Relaxed crystal structures

CoRh2Te4 (C2/m), relaxed in PBE:
{"group": "I2/m", "cell": {"a": 6.937, "b": 4.031, "c": 10.853, "beta": 91.19}, "sites": [["Co", "2a", 0, 0, 0], ["Rh", "4i", 0.987, 0, 0.2585], ["Te", "4i", 0.3411, 0, 0.3723], ["Te", "4i", 0.3321, 0, 0.8801]]}

CoRh2Te4 (C2/m), no spin, relaxed in PBE:
{"group": "I2/m", "cell": {"a": 6.899, "b": 3.985, "c": 10.932, "beta": 92.02}, "sites": [["Co", "2a", 0, 0, 0], ["Rh", "4i", 0.9852, 0, 0.2618], ["Te", "4i", 0.3447, 0, 0.3728], ["Te", "4i", 0.3305, 0, 0.8827]]}

CsRh2Te2 (I4/mmm), relaxed in PBE:
{"group": "I4/mmm", "cell": {"a": 4.271, "c": 15.537}, "sites": [["Cs", "2a", 0, 0, 0], ["Rh", "4d", 0, 0.5, 0.25], ["Te", "4e", 0, 0, 0.3484]]}

CsNiRhTe2 (I-4m2), relaxed in PBE:
{"group": "I-4m2", "cell": {"a": 4.327, "c": 15.072}, "sites": [["Cs", "2a", 0, 0, 0], ["Rh", "2c", 0, 0.5, 0.25], ["Ni", "2d", 0, 0.5, 0.75], ["Te", "4e", 0, 0, 0.3439]]}

CsNi2Te2 (I4/mmm), relaxed in PBE:
{"group": "I4/mmm", "cell": {"a": 4.221, "c": 15.347}, "sites": [["Cs", "2a", 0, 0, 0], ["Ni", "4d", 0, 0.5, 0.25], ["Te", "4e", 0, 0, 0.3419]]}

NiRh2Te4 (Fd-3m), relaxed in PBE:
{"group": "Fd-3m", "origin": 2, "cell": {"a": 10.921}, "sites": [["Ni", "8a", 0.125, 0.125, 0.125], ["Rh", "16d", 0.5, 0.5, 0.5], ["Te", "32e", 0.2559, 0.2559, 0.2559]]}

CoRh2Te4 (Fd-3m), relaxed in PBE:
{"group": "Fd-3m", "origin": 2, "cell": {"a": 10.877}, "sites": [["Co", "8a", 0.125, 0.125, 0.125], ["Rh", "16d", 0.5, 0.5, 0.5], ["Te", "32e", 0.2542, 0.2542, 0.2542]]}

Cs2Rh3Te4 (Fmmm), relaxed in PBE:
{"group": "Fmmm", "cell": {"a": 6.649, "b": 11.457, "c": 16.158}, "sites": [["Cs", "8i", 0, 0, 0.3561], ["Rh", "4a", 0, 0, 0], ["Rh", "8e", 0.25, 0.25, 0], ["Te", "16m", 0, 0.1667, 0.1116]]}

Rh3Te4 (Fd-3m), relaxed in PBE:
{"group": "Fd-3m", "origin": 2, "cell": {"a": 11.049}, "sites": [["Rh", "8a", 0.125, 0.125, 0.125], ["Rh", "16d", 0.5, 0.5, 0.5], ["Te", "32e", 0.2586, 0.2586, 0.2586]]}

Cs3Rh8Te8 (C2/m), relaxed in PBE:
{"group": "C2/m", "cell": {"a": 11.737, "b": 11.731, "c": 8.607, "beta": 109.7}, "sites": [["Cs", "2b", 0, 0.5, 0], ["Cs", "4e", 0.25, 0.25, 0], ["Rh", "4h", 0, 0.1224, 0.5], ["Rh", "4h", 0, 0.3711, 0.5], ["Rh", "8j", 0.2496, 0.1253, 0.5111], ["Te", "4i", 0.326, 0, 0.3153], ["Te", "4i", 0.8278, 0, 0.2909], ["Te", "8j", 0.0759, 0.2459, 0.3008]]}
